Relaxed surfaces of TiC (Fm-3m)

Miller indices refer to the conventional cell with roughly a = 4.3 Å. A slab's termination, or an adsorbate's site, needn't be the most stable one. Unless it was free, the lattice is the bulk crystal's, which may come from another functional.

A (100) slab with H added as an adsorbate (C16HTi16), relaxed in RPBE with the first 16 atoms held:
33
Lattice="6.1652 0 0 0 6.1652 0 0 0 21.2392" pbc="T T F"
C 1.541 1.541 6.059
C 4.624 1.541 6.059
C 1.541 4.624 6.059
C 4.624 4.624 6.059
Ti 0 0 6.183
Ti 3.083 0 6.183
Ti 0 3.083 6.183
Ti 3.083 3.083 6.183
C 0 0 8.28
C 3.083 0 8.28
Ti 1.541 1.541 8.296
Ti 4.624 1.541 8.296
C 0 3.083 8.28
C 3.083 3.083 8.28
Ti 1.541 4.624 8.296
Ti 4.624 4.624 8.296
Ti 0 0.001 10.442
Ti 3.083 0.001 10.437
Ti 0 3.083 10.437
Ti 3.083 3.083 10.417
C 1.539 1.54 10.468
C 4.626 1.54 10.468
C 1.539 4.627 10.468
C 4.626 4.627 10.468
Ti 1.567 1.569 12.54
Ti 4.598 1.569 12.54
Ti 1.567 4.6 12.539
Ti 4.598 4.6 12.539
C 0 0.003 12.744
C 3.083 0.002 12.673
C 0 3.085 12.673
C 3.083 3.085 12.675
H 0 6.147 13.868
